Relaxed structures: R-3 MnTiO3(0001) on P63/mmc BaAgP(0001)

3 cells of MnTiO3(0001) on 4 of BaAgP(0001), with [1-100] along [1-210]; the film is strained by +1.3% and +1.3% in the plane and −0.8% along its normal. The learned potential PET-MAD placed the film on the substrate, for up to three pairs of terminations. DFT then relaxed up to 6 Å on each side of the interface, with the rest of the substrate held and the rest of the film rigid, and the same atoms of each slab alone.

The strained slab of R-3 MnTiO3(0001) alone (24 Mn, 72 O and 24 Ti atoms), relaxed in r2SCAN+rVV10:
120
Lattice="4.4837 7.7661 0 -8.9675 0 0 0 0 30.24" pbc="T T F"
Mn -4.137 1.984 6.768
Mn 0.346 4.573 6.768
Mn -4.137 7.161 6.768
O -4.101 0.065 7.061
O -1.333 0.323 7.062
O -6.978 0.387 7.062
O 0.383 2.654 7.061
O -5.817 2.912 7.062
O -2.494 2.975 7.062
O -4.101 5.243 7.061
O -1.333 5.5 7.062
O 1.989 5.564 7.062
Ti -1.148 1.984 7.889
Ti -5.632 4.573 7.889
Ti -1.148 7.162 7.889
Ti -7.127 1.984 8.332
Ti -2.643 4.573 8.332
Ti 1.841 7.162 8.332
O -5.747 0.998 9.224
O -2.478 1.083 9.224
O 0.297 1.284 9.224
O -1.264 3.587 9.224
O 2.006 3.672 9.224
O -4.187 3.872 9.224
O 3.22 6.175 9.224
O -2.478 6.261 9.224
O 0.297 6.461 9.224
Mn -4.137 1.985 10.118
Mn 0.346 4.573 10.118
Mn -4.137 7.162 10.118
Mn -1.148 1.986 10.826
Mn -5.632 4.574 10.826
Mn -1.148 7.163 10.826
O -1.063 0.105 11.694
O -7.304 0.265 11.695
O -4.045 0.41 11.696
O -5.547 2.693 11.694
O -2.82 2.854 11.695
O 0.439 2.999 11.696
O -1.063 5.282 11.694
O 1.663 5.442 11.695
O -4.045 5.588 11.696
Ti -7.126 1.986 12.499
Ti -2.642 4.574 12.499
Ti 1.842 7.163 12.499
Ti -4.137 1.986 13.065
Ti 0.347 4.575 13.065
Ti -4.137 7.164 13.065
O -2.735 0.973 13.868
O 0.524 1.118 13.869
O -5.716 1.28 13.867
O 1.748 3.562 13.868
O -3.959 3.707 13.869
O -1.233 3.869 13.867
O -2.735 6.15 13.868
O 0.524 6.296 13.869
O 3.251 6.457 13.867
Mn -1.149 1.986 14.764
Mn -5.632 4.575 14.764
Mn -1.149 7.164 14.764
Mn -7.127 1.986 15.476
Mn -2.643 4.574 15.476
Mn 1.84 7.163 15.476
O -7.042 0.105 16.372
O -4.315 0.265 16.372
O -1.056 0.41 16.373
O -2.558 2.693 16.372
O 0.169 2.854 16.372
O -5.54 2.999 16.373
O 1.926 5.282 16.372
O -4.315 5.442 16.372
O -1.056 5.588 16.373
Ti -4.136 1.986 17.176
Ti 0.347 4.574 17.176
Ti -4.136 7.163 17.176
Ti -1.148 1.986 17.742
Ti -5.631 4.575 17.742
Ti -1.148 7.164 17.742
O 0.254 0.973 18.545
O -5.454 1.118 18.546
O -2.727 1.28 18.545
O -4.23 3.562 18.545
O -0.97 3.707 18.546
O 1.757 3.869 18.545
O 0.254 6.15 18.545
O 3.514 6.296 18.546
O -2.727 6.457 18.545
Mn -7.127 1.988 19.435
Mn -2.643 4.577 19.435
Mn 1.841 7.165 19.435
Mn -4.137 1.988 20.012
Mn 0.346 4.577 20.012
Mn -4.137 7.166 20.012
O -4.077 0.135 20.943
O -1.286 0.278 20.941
O -7.046 0.374 20.941
O 0.406 2.724 20.943
O -5.77 2.866 20.941
O -2.562 2.962 20.941
O -4.077 5.312 20.943
O -1.286 5.455 20.941
O 1.921 5.551 20.941
Ti -1.148 1.989 21.784
Ti -5.632 4.577 21.784
Ti -1.148 7.166 21.784
Ti -7.126 1.989 22.314
Ti -2.642 4.578 22.314
Ti 1.841 7.166 22.314
O -5.765 1.002 23.087
O -2.467 1.072 23.086
O 0.307 1.303 23.085
O -1.281 3.591 23.087
O 2.017 3.661 23.086
O -4.177 3.891 23.085
O -2.467 6.249 23.086
O 3.203 6.18 23.087
O 0.307 6.48 23.085
Mn -4.136 1.989 23.293
Mn 0.348 4.578 23.293
Mn -4.136 7.166 23.293
